Relaxed structures from a DFT study of F at the coincidence interface of Rh(111) with TiN(001)

They can include metastable forms and reference structures, such as a clean host or a free molecule. Learned potentials proposed many of the starting structures, and made any amorphous part.

A periodic cell (FN44Rh95Ti44), relaxed in r2SCAN with the first 38 atoms held:
184
Lattice="-2.6874 9.3093 0 -10.7495 0 0 0.4083 1.3822 21.9983" pbc="T T T"
N -6.881 10.196 18.382
Ti -6.222 1.343 18.542
N -8.317 1.757 18.542
N -1.761 2.547 18.546
Ti -3.831 2.932 18.534
N -5.904 3.469 18.491
Ti -7.936 3.831 18.547
N -10.029 4.297 18.529
N -3.457 5.067 18.523
Ti -5.543 5.539 18.524
N -7.606 6.022 18.494
N -11.761 6.814 18.474
N -5.158 7.612 18.507
Ti -7.256 8.15 18.543
N -9.307 8.539 18.509
Ti -4.852 9.744 18.547
Ti -10.439 2.173 18.62
Ti -1.404 4.754 18.635
Ti -9.648 6.369 18.592
Ti -3.11 7.27 18.577
Ti -11.348 8.917 18.623
N -2.752 9.334 18.558
Rh -2.211 2.111 20.636
Rh -3.568 4.478 20.612
Rh -7.611 6.613 20.608
Rh -4.902 6.829 20.635
Rh -8.946 8.991 20.632
Rh -7.676 2.021 20.659
Rh -6.253 4.283 20.658
Rh -3.489 9.085 20.696
Rh -4.891 2.052 20.825
Rh -9.053 4.38 20.77
Rh -6.227 9.084 20.819
Rh -2.175 6.724 20.885
Rh -10.283 2.064 21.022
Rh -0.878 4.394 21.004
Rh -10.323 6.718 20.964
Rh -11.631 9.037 21.001
Rh -6.724 4.504 0.902
Rh -8.082 6.832 0.942
Rh -8.084 2.187 0.959
Rh -5.38 2.2 0.968
Rh -2.714 2.207 1.022
Rh -4.048 4.556 0.959
Rh -5.375 6.874 0.985
Rh -9.437 9.155 0.952
Rh -6.724 9.19 0.997
Rh -9.404 4.527 1.057
Rh -2.688 6.846 1.108
Rh -10.738 6.864 1.143
Rh -4.046 9.176 1.054
Rh -10.735 2.2 1.169
Rh -1.337 4.521 1.161
Rh -12.077 9.189 1.163
Rh -5.409 3.734 3.144
Rh -6.749 6.049 3.147
Rh -6.743 1.409 3.175
Rh -4.072 1.41 3.176
Rh -1.379 1.405 3.247
Rh -8.069 3.732 3.192
Rh -2.738 3.734 3.229
Rh -4.083 6.06 3.205
Rh -8.093 8.388 3.191
Rh -5.418 8.388 3.195
Rh -9.398 1.415 3.3
Rh -10.746 3.738 3.298
Rh -12.107 6.06 3.291
Rh -9.401 6.059 3.265
Rh -10.748 8.394 3.291
Rh -2.708 8.386 3.262
Rh -5.439 0.614 5.389
Rh -2.738 0.611 5.38
Rh -0.029 0.623 5.434
Rh -6.774 2.936 5.419
Rh -4.099 2.944 5.382
Rh -1.38 2.945 5.414
Rh -8.109 5.266 5.445
Rh -5.44 5.261 5.372
Rh -2.73 5.263 5.4
Rh -6.784 7.591 5.379
Rh -4.07 7.59 5.384
Rh -8.086 0.617 5.502
Rh -9.431 2.951 5.498
Rh -10.779 5.28 5.497
Rh -12.116 7.607 5.476
Rh -9.444 7.598 5.505
Rh -2.762 2.163 7.541
Rh -5.444 6.799 7.516
Rh -6.794 9.139 7.519
Rh -4.086 9.126 7.543
Rh -10.821 2.151 7.614
Rh -5.448 2.17 7.582
Rh -6.773 4.461 7.604
Rh -4.121 4.479 7.56
Rh -1.425 4.47 7.594
Rh -2.752 6.792 7.557
Rh -8.079 2.168 7.742
Rh -9.44 4.495 7.74
Rh -10.796 6.827 7.725
Rh -8.117 6.8 7.676
Rh -12.149 9.143 7.65
Rh -9.442 9.135 7.767
Rh -4.091 1.341 9.653
Rh -4.117 6.037 9.72
Rh -5.454 8.344 9.681
Rh -9.564 1.333 9.822
Rh -10.93 3.669 9.8
Rh -2.778 3.671 9.793
Rh -6.756 5.99 9.754
Rh -1.51 5.996 9.795
Rh -2.82 8.308 9.816
Rh -1.446 1.341 9.85
Rh -6.764 1.289 10.026
Rh -8.028 8.288 9.985
Rh -10.91 8.389 10.046
Rh -8.271 3.679 10.069
Rh -9.546 6.054 10.104
F -5.579 3.679 10.294
Ti -5.086 7.61 11.998
Ti -4.106 0.862 12.063
Ti -8.342 1.79 12.11
Ti -1.685 2.675 12.086
Ti -10.044 4.278 12.123
Ti -3.365 5.154 12.059
Ti -7.59 5.99 12.114
Ti -11.753 6.847 12.107
Ti -9.32 8.571 12.149
Ti -2.705 9.457 12.101
N -6.241 1.363 12.154
N -3.77 3.046 12.222
Ti -5.811 3.464 12.185
N -7.926 3.874 12.182
N -5.478 5.548 12.246
N -9.651 6.389 12.209
N -7.226 8.101 12.163
N -11.355 8.933 12.184
N -4.75 9.815 12.232
N -10.382 2.201 12.327
N -1.333 4.738 12.338
N -3.046 7.272 12.293
N -4.159 0.909 14.227
Ti -6.245 1.337 14.279
N -8.315 1.755 14.275
Ti -10.398 2.18 14.341
N -1.717 2.602 14.296
Ti -3.77 3.012 14.286
N -5.865 3.45 14.264
Ti -7.958 3.869 14.302
N -10.025 4.297 14.295
Ti -1.353 4.742 14.328
N -3.423 5.141 14.297
Ti -5.498 5.582 14.286
N -7.585 5.987 14.261
Ti -9.664 6.399 14.304
N -11.737 6.84 14.281
Ti -3.068 7.275 14.298
N -5.139 7.68 14.257
Ti -7.218 8.105 14.271
N -9.298 8.529 14.254
Ti -11.38 8.939 14.316
N -2.696 9.376 14.286
Ti -4.763 9.784 14.282
N -6.256 1.334 16.41
Ti -8.331 1.743 16.413
Ti -1.733 2.589 16.431
N -3.806 3.012 16.424
Ti -5.883 3.457 16.355
N -7.963 3.87 16.431
Ti -10.037 4.284 16.439
Ti -3.434 5.117 16.432
N -5.517 5.556 16.426
Ti -7.601 6.013 16.388
N -9.67 6.411 16.434
Ti -11.747 6.826 16.436
Ti -5.15 7.649 16.399
N -7.228 8.098 16.41
Ti -9.307 8.538 16.377
Ti -2.71 9.363 16.431
N -4.784 9.775 16.429
Ti -6.855 10.196 16.35
N -10.404 2.167 16.482
N -1.362 4.7 16.479
N -3.076 7.24 16.455
N -11.384 8.948 16.451

A periodic cell (FN44Rh95Ti44), relaxed in r2SCAN with the first 38 atoms held:
184
Lattice="-2.6874 9.3093 0 -10.7495 0 0 0.4083 1.3822 21.9983" pbc="T T T"
N -6.881 10.196 18.382
Ti -6.222 1.343 18.542
N -8.317 1.757 18.542
N -1.761 2.547 18.546
Ti -3.831 2.932 18.534
N -5.904 3.469 18.491
Ti -7.936 3.831 18.547
N -10.029 4.297 18.529
N -3.457 5.067 18.523
Ti -5.543 5.539 18.524
N -7.606 6.022 18.494
N -11.761 6.814 18.474
N -5.158 7.612 18.507
Ti -7.256 8.15 18.543
N -9.307 8.539 18.509
Ti -4.852 9.744 18.547
Ti -10.439 2.173 18.62
Ti -1.404 4.754 18.635
Ti -9.648 6.369 18.592
Ti -3.11 7.27 18.577
Ti -11.348 8.917 18.623
N -2.752 9.334 18.558
Rh -2.211 2.111 20.636
Rh -3.568 4.478 20.612
Rh -7.611 6.613 20.608
Rh -4.902 6.829 20.635
Rh -8.946 8.991 20.632
Rh -7.676 2.021 20.659
Rh -6.253 4.283 20.658
Rh -3.489 9.085 20.696
Rh -4.891 2.052 20.825
Rh -9.053 4.38 20.77
Rh -6.227 9.084 20.819
Rh -2.175 6.724 20.885
Rh -10.283 2.064 21.022
Rh -0.878 4.394 21.004
Rh -10.323 6.718 20.964
Rh -11.631 9.037 21.001
Rh -6.711 4.507 0.905
Rh -8.068 6.824 0.939
Rh -8.072 2.189 0.959
Rh -5.369 2.2 0.968
Rh -2.705 2.206 1.021
Rh -4.036 4.557 0.96
Rh -5.364 6.875 0.981
Rh -9.425 9.156 0.95
Rh -6.713 9.191 0.993
Rh -9.39 4.522 1.061
Rh -2.676 6.847 1.104
Rh -10.724 6.866 1.132
Rh -4.035 9.177 1.053
Rh -10.723 2.201 1.166
Rh -1.324 4.52 1.159
Rh -12.064 9.192 1.155
Rh -5.389 3.731 3.138
Rh -6.723 1.404 3.176
Rh -4.057 1.406 3.179
Rh -1.364 1.403 3.244
Rh -8.045 3.728 3.203
Rh -2.722 3.731 3.227
Rh -6.731 6.056 3.16
Rh -4.061 6.061 3.199
Rh -8.076 8.384 3.174
Rh -5.399 8.391 3.189
Rh -9.38 1.414 3.292
Rh -10.733 3.735 3.298
Rh -12.083 6.064 3.282
Rh -9.387 6.061 3.251
Rh -10.727 8.395 3.284
Rh -2.691 8.387 3.256
Rh -5.413 0.613 5.404
Rh -2.72 0.61 5.382
Rh -0.005 0.623 5.427
Rh -6.746 2.93 5.42
Rh -4.071 2.932 5.383
Rh -1.359 2.939 5.409
Rh -5.412 5.259 5.362
Rh -2.7 5.264 5.388
Rh -6.762 7.591 5.367
Rh -4.047 7.592 5.376
Rh -8.062 0.618 5.496
Rh -9.404 2.949 5.488
Rh -10.75 5.281 5.486
Rh -8.084 5.265 5.45
Rh -12.091 7.611 5.459
Rh -9.417 7.599 5.493
Rh -4.064 4.472 7.517
Rh -5.413 6.818 7.489
Rh -2.714 6.798 7.545
Rh -4.071 9.138 7.546
Rh -6.765 9.152 7.542
Rh -5.392 2.131 7.611
Rh -2.738 2.143 7.565
Rh -10.789 2.156 7.599
Rh -6.749 4.465 7.585
Rh -1.386 4.469 7.572
Rh -12.124 9.141 7.64
Rh -8.048 2.164 7.737
Rh -9.409 4.497 7.727
Rh -10.771 6.835 7.718
Rh -8.092 6.804 7.665
Rh -9.406 9.138 7.761
Rh -5.423 8.293 9.645
Rh -5.383 3.709 9.716
Rh -4.102 6.026 9.703
Rh -9.515 1.357 9.814
Rh -1.349 1.356 9.804
Rh -10.869 3.68 9.777
Rh -2.736 3.71 9.758
Rh -6.703 5.978 9.763
Rh -1.474 5.981 9.79
Rh -2.785 8.323 9.821
Rh -8.056 8.244 9.931
Rh -6.755 1.351 10.037
Rh -10.882 8.369 10.034
Rh -8.128 3.693 10.089
Rh -9.515 6.033 10.086
F -3.874 1.081 10.293
Ti -3.418 5.118 12.002
Ti -5.099 7.616 12.02
Ti -8.36 1.771 12.114
Ti -1.683 2.67 12.084
Ti -5.878 3.446 12.091
Ti -10.049 4.284 12.113
Ti -7.598 6.012 12.1
Ti -11.782 6.853 12.1
N -7.23 8.128 12.149
Ti -9.312 8.579 12.14
Ti -2.723 9.468 12.087
Ti -4.114 0.931 12.198
N -6.235 1.348 12.154
N -3.785 3.024 12.238
N -7.956 3.878 12.203
N -9.661 6.391 12.199
N -11.364 8.934 12.185
N -4.77 9.821 12.242
N -10.395 2.208 12.327
N -1.357 4.737 12.335
N -5.501 5.558 12.289
N -3.065 7.262 12.285
N -4.166 0.913 14.251
Ti -6.265 1.344 14.289
N -8.326 1.755 14.274
Ti -10.405 2.188 14.342
N -1.726 2.607 14.303
Ti -3.792 3.049 14.294
N -5.882 3.45 14.262
Ti -7.964 3.875 14.309
N -10.037 4.301 14.292
Ti -1.363 4.742 14.316
N -3.437 5.139 14.298
Ti -5.514 5.568 14.283
N -7.597 5.991 14.26
Ti -9.675 6.4 14.298
N -11.748 6.839 14.277
Ti -3.079 7.262 14.293
N -5.149 7.682 14.261
Ti -7.225 8.096 14.273
N -9.305 8.529 14.255
Ti -11.389 8.934 14.31
N -2.704 9.373 14.284
Ti -4.758 9.781 14.291
Ti -6.863 10.201 16.333
N -6.262 1.336 16.413
Ti -8.336 1.743 16.41
Ti -1.734 2.591 16.433
N -3.812 3.015 16.428
Ti -5.892 3.462 16.382
N -7.968 3.871 16.431
Ti -10.043 4.285 16.439
Ti -3.438 5.117 16.439
N -5.521 5.555 16.432
Ti -7.606 6.014 16.391
N -9.676 6.411 16.433
Ti -11.753 6.829 16.436
Ti -5.153 7.646 16.401
N -7.233 8.097 16.413
Ti -9.313 8.534 16.378
N -11.389 8.946 16.449
Ti -2.715 9.363 16.431
N -4.786 9.776 16.433
N -10.408 2.168 16.483
N -1.368 4.702 16.478
N -3.08 7.24 16.454

A periodic cell (FN44Rh95Ti44), relaxed in r2SCAN with the first 38 atoms held:
184
Lattice="-2.6874 9.3093 0 -10.7495 0 0 0.4083 1.3822 21.9983" pbc="T T T"
N -6.881 10.196 18.382
Ti -6.222 1.343 18.542
N -8.317 1.757 18.542
N -1.761 2.547 18.546
Ti -3.831 2.932 18.534
N -5.904 3.469 18.491
Ti -7.936 3.831 18.547
N -10.029 4.297 18.529
N -3.457 5.067 18.523
Ti -5.543 5.539 18.524
N -7.606 6.022 18.494
N -11.761 6.814 18.474
N -5.158 7.612 18.507
Ti -7.256 8.15 18.543
N -9.307 8.539 18.509
Ti -4.852 9.744 18.547
Ti -10.439 2.173 18.62
Ti -1.404 4.754 18.635
Ti -9.648 6.369 18.592
Ti -3.11 7.27 18.577
Ti -11.348 8.917 18.623
N -2.752 9.334 18.558
Rh -2.211 2.111 20.636
Rh -3.568 4.478 20.612
Rh -7.611 6.613 20.608
Rh -4.902 6.829 20.635
Rh -8.946 8.991 20.632
Rh -7.676 2.021 20.659
Rh -6.253 4.283 20.658
Rh -3.489 9.085 20.696
Rh -4.891 2.052 20.825
Rh -9.053 4.38 20.77
Rh -6.227 9.084 20.819
Rh -2.175 6.724 20.885
Rh -10.283 2.064 21.022
Rh -0.878 4.394 21.004
Rh -10.323 6.718 20.964
Rh -11.631 9.037 21.001
Rh -6.694 4.497 0.904
Rh -8.053 6.823 0.935
Rh -8.054 2.181 0.967
Rh -5.35 2.2 0.968
Rh -2.688 2.201 1.021
Rh -9.373 4.52 1.048
Rh -4.021 4.551 0.959
Rh -5.348 6.871 0.975
Rh -9.409 9.153 0.951
Rh -6.698 9.187 0.992
Rh -2.662 6.842 1.102
Rh -10.706 6.864 1.124
Rh -4.022 9.17 1.053
Rh -10.707 2.194 1.164
Rh -1.307 4.517 1.154
Rh -12.048 9.19 1.152
Rh -5.366 3.73 3.149
Rh -6.708 6.043 3.143
Rh -6.692 1.393 3.181
Rh -4.03 1.393 3.169
Rh -1.342 1.393 3.241
Rh -8.027 3.723 3.192
Rh -2.692 3.723 3.219
Rh -9.36 6.055 3.244
Rh -4.038 6.057 3.195
Rh -8.048 8.37 3.177
Rh -5.378 8.378 3.192
Rh -9.359 1.403 3.298
Rh -10.702 3.731 3.284
Rh -12.058 6.057 3.274
Rh -10.703 8.388 3.275
Rh -2.669 8.378 3.251
Rh -5.376 0.591 5.404
Rh -2.688 0.59 5.385
Rh 0.023 0.608 5.42
Rh -6.716 2.922 5.417
Rh -4.035 2.92 5.363
Rh -1.32 2.931 5.397
Rh -8.05 5.26 5.441
Rh -5.386 5.252 5.35
Rh -2.668 5.257 5.374
Rh -12.058 7.602 5.446
Rh -6.727 7.587 5.386
Rh -4.021 7.581 5.379
Rh -8.026 0.608 5.489
Rh -9.373 2.942 5.48
Rh -10.714 5.277 5.471
Rh -9.38 7.589 5.489
Rh -2.675 2.127 7.523
Rh -4.023 4.476 7.484
Rh -5.386 6.814 7.516
Rh -2.69 6.793 7.539
Rh -10.753 2.137 7.589
Rh -5.373 2.127 7.551
Rh -6.719 4.45 7.578
Rh -1.333 4.468 7.553
Rh -12.081 9.135 7.616
Rh -6.694 9.107 7.598
Rh -4.036 9.105 7.57
Rh -8.017 2.153 7.73
Rh -9.376 4.492 7.719
Rh -10.73 6.824 7.7
Rh -8.041 6.797 7.692
Rh -9.359 9.123 7.758
Rh -4.046 5.921 9.636
Rh -3.991 1.374 9.69
Rh -5.321 3.649 9.716
Rh -2.694 3.685 9.729
Rh -6.69 5.91 9.735
Rh -9.46 1.348 9.79
Rh -1.343 1.358 9.791
Rh -10.828 3.651 9.775
Rh -1.412 5.98 9.797
Rh -2.644 8.336 9.76
Rh -7.938 8.29 10.001
Rh -10.805 8.368 9.979
Rh -6.663 1.333 10.066
Rh -8.093 3.663 10.084
Rh -9.452 6.021 10.085
F -4.991 7.864 10.338
Ti -1.726 2.657 12.036
Ti -3.435 5.122 11.994
Ti -4.157 0.9 12.073
Ti -8.373 1.77 12.112
Ti -5.891 3.472 12.084
Ti -10.073 4.29 12.101
Ti -7.604 6.026 12.117
Ti -11.811 6.882 12.091
N -7.229 8.119 12.135
Ti -9.331 8.557 12.134
Ti -2.726 9.466 12.096
N -6.272 1.358 12.18
N -7.972 3.882 12.203
N -9.68 6.396 12.195
N -11.382 8.947 12.193
N -4.787 9.816 12.232
N -10.417 2.211 12.332
N -3.811 3.044 12.297
N -1.382 4.734 12.327
N -5.519 5.593 12.255
N -3.099 7.28 12.286
Ti -5.127 7.687 12.255
N -4.183 0.917 14.241
Ti -6.271 1.355 14.287
N -8.339 1.76 14.276
Ti -10.415 2.194 14.337
N -1.74 2.61 14.303
Ti -3.809 3.031 14.282
N -5.898 3.455 14.261
Ti -7.98 3.876 14.306
N -10.052 4.304 14.289
Ti -1.382 4.735 14.306
N -3.45 5.147 14.304
Ti -5.524 5.547 14.296
N -7.609 5.994 14.261
Ti -9.694 6.396 14.294
N -11.759 6.84 14.273
Ti -3.067 7.257 14.312
N -5.159 7.688 14.296
Ti -7.258 8.115 14.291
N -9.32 8.532 14.253
Ti -11.395 8.945 14.313
N -2.715 9.382 14.291
Ti -4.778 9.833 14.302
N -6.267 1.337 16.412
Ti -8.345 1.745 16.414
Ti -1.74 2.593 16.441
N -3.818 3.016 16.434
Ti -5.899 3.464 16.385
N -7.974 3.872 16.431
Ti -10.049 4.29 16.441
Ti -3.442 5.113 16.444
N -5.527 5.554 16.433
Ti -7.615 6.012 16.389
N -9.682 6.412 16.431
Ti -11.758 6.829 16.434
Ti -5.16 7.653 16.369
N -7.243 8.102 16.416
Ti -9.318 8.535 16.378
Ti -2.717 9.367 16.431
N -4.793 9.782 16.436
Ti -6.871 10.206 16.357
N -10.415 2.171 16.484
N -1.373 4.702 16.477
N -3.083 7.242 16.459
N -11.394 8.95 16.453

A periodic cell (FN44Rh95Ti44), relaxed in r2SCAN with the first 38 atoms held:
184
Lattice="-2.6874 9.3093 0 -10.7495 0 0 0.4083 1.3822 21.9983" pbc="T T T"
N -6.881 10.196 18.382
Ti -6.222 1.343 18.542
N -8.317 1.757 18.542
N -1.761 2.547 18.546
Ti -3.831 2.932 18.534
N -5.904 3.469 18.491
Ti -7.936 3.831 18.547
N -10.029 4.297 18.529
N -3.457 5.067 18.523
Ti -5.543 5.539 18.524
N -7.606 6.022 18.494
N -11.761 6.814 18.474
N -5.158 7.612 18.507
Ti -7.256 8.15 18.543
N -9.307 8.539 18.509
Ti -4.852 9.744 18.547
Ti -10.439 2.173 18.62
Ti -1.404 4.754 18.635
Ti -9.648 6.369 18.592
Ti -3.11 7.27 18.577
Ti -11.348 8.917 18.623
N -2.752 9.334 18.558
Rh -2.211 2.111 20.636
Rh -3.568 4.478 20.612
Rh -7.611 6.613 20.608
Rh -4.902 6.829 20.635
Rh -8.946 8.991 20.632
Rh -7.676 2.021 20.659
Rh -6.253 4.283 20.658
Rh -3.489 9.085 20.696
Rh -4.891 2.052 20.825
Rh -9.053 4.38 20.77
Rh -6.227 9.084 20.819
Rh -2.175 6.724 20.885
Rh -10.283 2.064 21.022
Rh -0.878 4.394 21.004
Rh -10.323 6.718 20.964
Rh -11.631 9.037 21.001
Rh -6.73 4.52 0.901
Rh -8.088 6.844 0.933
Rh -8.089 2.201 0.957
Rh -5.387 2.214 0.967
Rh -2.722 2.222 1.018
Rh -4.053 4.572 0.957
Rh -5.381 6.888 0.982
Rh -9.445 9.177 0.955
Rh -6.73 9.204 0.995
Rh -9.408 4.54 1.052
Rh -10.743 6.885 1.134
Rh -2.697 6.863 1.103
Rh -4.053 9.192 1.053
Rh -10.741 2.212 1.167
Rh -1.342 4.537 1.156
Rh -12.084 9.203 1.165
Rh -5.419 3.761 3.134
Rh -6.755 1.438 3.189
Rh -4.085 1.431 3.174
Rh -1.391 1.429 3.242
Rh -8.081 3.759 3.19
Rh -2.748 3.76 3.221
Rh -9.415 6.085 3.245
Rh -6.762 6.077 3.15
Rh -4.094 6.086 3.2
Rh -8.105 8.406 3.169
Rh -5.434 8.412 3.191
Rh -9.412 1.438 3.293
Rh -10.756 3.764 3.291
Rh -12.113 6.086 3.281
Rh -10.754 8.415 3.299
Rh -2.725 8.409 3.261
Rh -5.455 0.644 5.393
Rh -2.754 0.641 5.372
Rh -0.045 0.651 5.434
Rh -6.79 2.971 5.406
Rh -4.11 2.977 5.367
Rh -1.394 2.98 5.401
Rh -8.122 5.3 5.444
Rh -5.459 5.307 5.369
Rh -2.742 5.303 5.387
Rh -6.801 7.626 5.378
Rh -4.094 7.621 5.381
Rh -8.107 0.651 5.502
Rh -9.442 2.982 5.482
Rh -10.788 5.318 5.487
Rh -12.136 7.641 5.471
Rh -9.462 7.633 5.483
Rh -5.469 2.197 7.547
Rh -2.768 2.193 7.516
Rh -4.131 4.543 7.513
Rh -6.814 9.17 7.532
Rh -4.114 9.164 7.536
Rh -10.832 2.2 7.59
Rh -6.798 4.533 7.601
Rh -1.43 4.517 7.568
Rh -2.779 6.84 7.554
Rh -5.491 6.858 7.554
Rh -8.103 2.214 7.741
Rh -9.444 4.543 7.737
Rh -8.135 6.839 7.654
Rh -10.813 6.866 7.735
Rh -12.169 9.182 7.654
Rh -9.469 9.172 7.756
Rh -4.121 1.442 9.69
Rh -5.43 3.73 9.709
Rh -4.163 6.063 9.712
Rh -5.485 8.43 9.7
Rh -9.585 1.403 9.825
Rh -1.461 1.396 9.793
Rh -10.944 3.702 9.774
Rh -2.801 3.739 9.752
Rh -1.57 6.04 9.792
Rh -2.865 8.375 9.797
Rh -8.111 8.381 9.888
Rh -6.759 1.389 10.056
Rh -8.229 3.661 10.069
Rh -9.674 6.08 10.082
Rh -10.944 8.447 10.066
F -7 5.995 10.284
Ti -4.092 0.823 12.042
Ti -3.393 5.119 11.995
Ti -8.347 1.764 12.123
Ti -1.693 2.656 12.063
Ti -5.834 3.407 12.096
Ti -10.03 4.27 12.113
Ti -7.528 5.986 12.134
Ti -11.761 6.828 12.113
Ti -5.049 7.626 12.054
Ti -9.295 8.524 12.133
Ti -2.702 9.445 12.089
N -6.239 1.322 12.172
N -7.926 3.872 12.179
N -9.625 6.372 12.193
N -7.189 8.051 12.16
N -11.347 8.913 12.184
N -10.386 2.189 12.314
N -3.77 3.013 12.286
N -1.341 4.715 12.34
N -5.459 5.541 12.296
N -3.031 7.245 12.309
N -4.744 9.793 12.269
N -6.843 10.197 14.233
Ti -6.241 1.322 14.282
N -8.313 1.742 14.27
Ti -10.394 2.169 14.338
N -1.713 2.59 14.304
Ti -3.779 3 14.279
N -5.865 3.428 14.264
Ti -7.948 3.861 14.3
N -10.021 4.286 14.29
Ti -1.356 4.72 14.321
N -3.418 5.122 14.311
Ti -5.467 5.532 14.293
N -7.574 5.971 14.26
Ti -9.66 6.385 14.291
N -11.73 6.822 14.281
Ti -3.058 7.258 14.306
N -5.128 7.665 14.272
Ti -7.208 8.085 14.274
N -9.289 8.508 14.252
Ti -11.372 8.925 14.312
N -2.69 9.363 14.289
Ti -4.756 9.783 14.29
N -6.253 1.326 16.41
Ti -8.329 1.737 16.408
Ti -1.728 2.582 16.439
N -3.804 3.004 16.432
Ti -5.883 3.447 16.382
N -7.96 3.862 16.429
Ti -10.034 4.276 16.438
Ti -3.429 5.107 16.447
N -5.513 5.547 16.434
Ti -7.594 6.004 16.376
N -9.667 6.403 16.431
Ti -11.743 6.819 16.435
Ti -5.147 7.641 16.399
N -7.225 8.091 16.414
Ti -9.304 8.529 16.377
N -11.38 8.94 16.448
Ti -2.705 9.358 16.433
N -4.781 9.768 16.436
Ti -6.856 10.188 16.356
N -10.402 2.163 16.48
N -1.359 4.693 16.48
N -3.071 7.232 16.46

A periodic cell (FN44Rh95Ti44), relaxed in r2SCAN with the first 38 atoms held:
184
Lattice="-2.6874 9.3093 0 -10.7495 0 0 0.4083 1.3822 21.9983" pbc="T T T"
N -6.881 10.196 18.382
Ti -6.222 1.343 18.542
N -8.317 1.757 18.542
N -1.761 2.547 18.546
Ti -3.831 2.932 18.534
N -5.904 3.469 18.491
Ti -7.936 3.831 18.547
N -10.029 4.297 18.529
N -3.457 5.067 18.523
Ti -5.543 5.539 18.524
N -7.606 6.022 18.494
N -11.761 6.814 18.474
N -5.158 7.612 18.507
Ti -7.256 8.15 18.543
N -9.307 8.539 18.509
Ti -4.852 9.744 18.547
Ti -10.439 2.173 18.62
Ti -1.404 4.754 18.635
Ti -9.648 6.369 18.592
Ti -3.11 7.27 18.577
Ti -11.348 8.917 18.623
N -2.752 9.334 18.558
Rh -2.211 2.111 20.636
Rh -3.568 4.478 20.612
Rh -7.611 6.613 20.608
Rh -4.902 6.829 20.635
Rh -8.946 8.991 20.632
Rh -7.676 2.021 20.659
Rh -6.253 4.283 20.658
Rh -3.489 9.085 20.696
Rh -4.891 2.052 20.825
Rh -9.053 4.38 20.77
Rh -6.227 9.084 20.819
Rh -2.175 6.724 20.885
Rh -10.283 2.064 21.022
Rh -0.878 4.394 21.004
Rh -10.323 6.718 20.964
Rh -11.631 9.037 21.001
Rh -6.664 4.558 0.903
Rh -8.023 2.243 0.957
Rh -5.319 2.252 0.959
Rh -2.664 2.256 1.029
Rh -9.34 4.58 1.04
Rh -3.994 4.606 0.962
Rh -8.02 6.883 0.955
Rh -5.315 6.929 0.976
Rh -9.375 9.21 0.965
Rh -6.666 9.239 0.993
Rh -10.673 6.918 1.111
Rh -2.635 6.893 1.105
Rh -12.012 9.243 1.135
Rh -3.995 9.229 1.065
Rh -10.673 2.25 1.151
Rh -1.279 4.568 1.152
Rh -5.325 3.809 3.14
Rh -6.652 1.487 3.183
Rh -3.992 1.483 3.17
Rh -1.297 1.489 3.24
Rh -7.979 3.814 3.192
Rh -2.656 3.815 3.221
Rh -9.316 6.138 3.238
Rh -6.662 6.127 3.158
Rh -3.998 6.136 3.198
Rh -8.008 8.457 3.204
Rh -5.334 8.463 3.198
Rh -2.621 8.462 3.244
Rh -9.306 1.492 3.267
Rh -10.657 3.82 3.274
Rh -12.014 6.139 3.269
Rh -10.658 8.469 3.262
Rh -10.666 0.727 5.393
Rh -5.325 0.718 5.422
Rh -2.642 0.718 5.376
Rh -6.657 3.043 5.432
Rh -3.99 3.046 5.375
Rh -9.309 3.059 5.447
Rh -1.271 3.059 5.385
Rh -5.329 5.372 5.38
Rh -2.614 5.369 5.38
Rh -12.002 7.706 5.433
Rh -6.673 7.699 5.401
Rh -3.971 7.695 5.364
Rh -7.966 0.724 5.461
Rh -10.659 5.389 5.467
Rh -7.99 5.371 5.456
Rh -9.318 7.703 5.478
Rh -10.671 2.291 7.535
Rh -2.604 2.287 7.507
Rh -3.943 4.624 7.527
Rh -5.303 6.945 7.521
Rh -2.611 6.913 7.532
Rh -3.948 9.252 7.503
Rh -5.305 2.274 7.595
Rh -6.645 4.591 7.626
Rh -1.269 4.64 7.598
Rh -12.009 9.261 7.58
Rh -6.658 9.266 7.571
Rh -7.955 2.289 7.709
Rh -9.318 4.629 7.715
Rh -7.986 6.925 7.697
Rh -10.672 6.954 7.679
Rh -9.311 9.25 7.761
Rh -3.876 1.535 9.733
Rh -1.229 1.481 9.71
Rh -2.595 3.813 9.726
Rh -3.951 6.15 9.736
Rh -5.26 8.479 9.705
Rh -2.642 8.504 9.692
Rh -9.386 1.509 9.774
Rh -10.727 3.797 9.751
Rh -5.218 3.835 9.753
Rh -6.56 6.143 9.805
Rh -10.65 8.606 9.926
Rh -9.304 6.166 10.026
Rh -7.874 8.468 10.035
Rh -6.56 1.504 10.072
Rh -7.974 3.817 10.088
F -12.143 6.56 10.323
Ti -1.755 2.592 11.983
Ti -3.502 5.03 12.043
Ti -5.137 7.555 12.047
Ti -2.758 9.407 12.037
Ti -4.157 0.833 12.087
Ti -8.383 1.716 12.1
Ti -5.903 3.401 12.118
Ti -10.088 4.259 12.088
Ti -7.613 5.941 12.122
N -6.295 1.306 12.189
N -7.997 3.829 12.205
N -9.722 6.351 12.157
Ti -11.845 6.769 12.219
N -7.278 8.069 12.166
Ti -9.363 8.463 12.158
N -11.418 8.878 12.184
N -10.443 2.153 12.319
N -3.832 2.963 12.311
N -1.412 4.694 12.303
N -5.549 5.498 12.293
N -3.108 7.192 12.278
N -4.807 9.756 12.292
N -6.887 10.175 14.247
Ti -6.289 1.305 14.289
N -8.359 1.718 14.272
Ti -10.436 2.15 14.319
N -1.754 2.564 14.309
Ti -3.817 2.974 14.297
N -5.914 3.408 14.271
Ti -7.999 3.833 14.311
N -10.07 4.261 14.286
Ti -1.395 4.66 14.315
N -3.469 5.093 14.306
Ti -5.544 5.524 14.306
N -7.628 5.954 14.262
Ti -9.698 6.361 14.304
N -11.781 6.794 14.292
Ti -3.12 7.226 14.305
N -5.179 7.64 14.264
Ti -7.252 8.075 14.283
N -9.341 8.489 14.259
Ti -11.422 8.92 14.306
N -2.733 9.332 14.288
Ti -4.789 9.752 14.284
N -6.276 1.315 16.413
Ti -8.355 1.725 16.413
Ti -1.744 2.565 16.447
N -3.825 2.992 16.438
Ti -5.909 3.44 16.387
N -7.984 3.851 16.432
Ti -10.057 4.268 16.438
Ti -3.45 5.094 16.437
N -5.536 5.535 16.437
Ti -7.625 5.992 16.389
N -9.69 6.39 16.437
Ti -11.769 6.807 16.407
Ti -5.166 7.628 16.4
N -7.249 8.081 16.413
Ti -9.331 8.515 16.377
Ti -2.726 9.345 16.438
N -4.8 9.757 16.439
Ti -6.879 10.178 16.363
N -10.424 2.148 16.481
N -1.382 4.68 16.475
N -3.096 7.221 16.456
N -11.406 8.93 16.454
